Relaxed structures: MoSTe on GeBi2Te4

In the stack, the two sheets are strained by up to about 3% to share a cell.

The stack (Bi8Ge4Mo7S7Te23), relaxed in r2SCAN+rVV10:
49
Lattice="8.7592 0 0 -4.3796 7.5857 0 0 0 32.1411" pbc="T T F"
Te 0 0 7.03
Te 4.379 0 7.03
Te -2.19 3.793 7.03
Te 2.19 3.793 7.029
Bi 2.19 1.264 8.744
Bi 6.569 1.264 8.745
Bi 0 5.057 8.744
Bi 4.38 5.057 8.744
Te 0 2.528 10.847
Te 4.38 2.528 10.847
Te -2.19 6.321 10.848
Te 2.19 6.322 10.847
Ge 0 0 12.498
Ge 4.381 0 12.499
Ge -2.191 3.794 12.499
Ge 2.189 3.792 12.501
Te 2.189 1.268 14.163
Te 6.568 1.262 14.165
Te 0.002 5.057 14.163
Te 4.381 5.055 14.163
Bi 0.004 2.528 16.25
Bi 4.378 2.529 16.248
Bi -2.191 6.32 16.247
Bi 2.188 6.322 16.251
Te 0.005 0.001 17.981
Te -2.191 3.805 17.968
Te 2.182 3.789 17.977
Te 0.004 7.576 17.971
Te 4.061 0.901 21.776
Te 0.936 1.978 21.757
Te 6.567 3.051 21.781
Te 3.446 4.146 21.768
Te 0.309 5.226 21.756
Te -2.816 6.308 21.755
Te 2.805 7.394 21.762
Mo 0.31 0.17 23.666
Mo 5.941 1.25 23.684
Mo 2.809 2.34 23.677
Mo -0.312 3.422 23.675
Mo 5.317 4.507 23.678
Mo 2.186 5.588 23.671
Mo -0.943 6.67 23.671
S 4.06 0.889 25.16
S 0.933 1.976 25.155
S 6.569 3.06 25.161
S 3.437 4.146 25.158
S 0.311 5.23 25.156
S -2.82 6.314 25.155
S 2.818 7.39 25.157
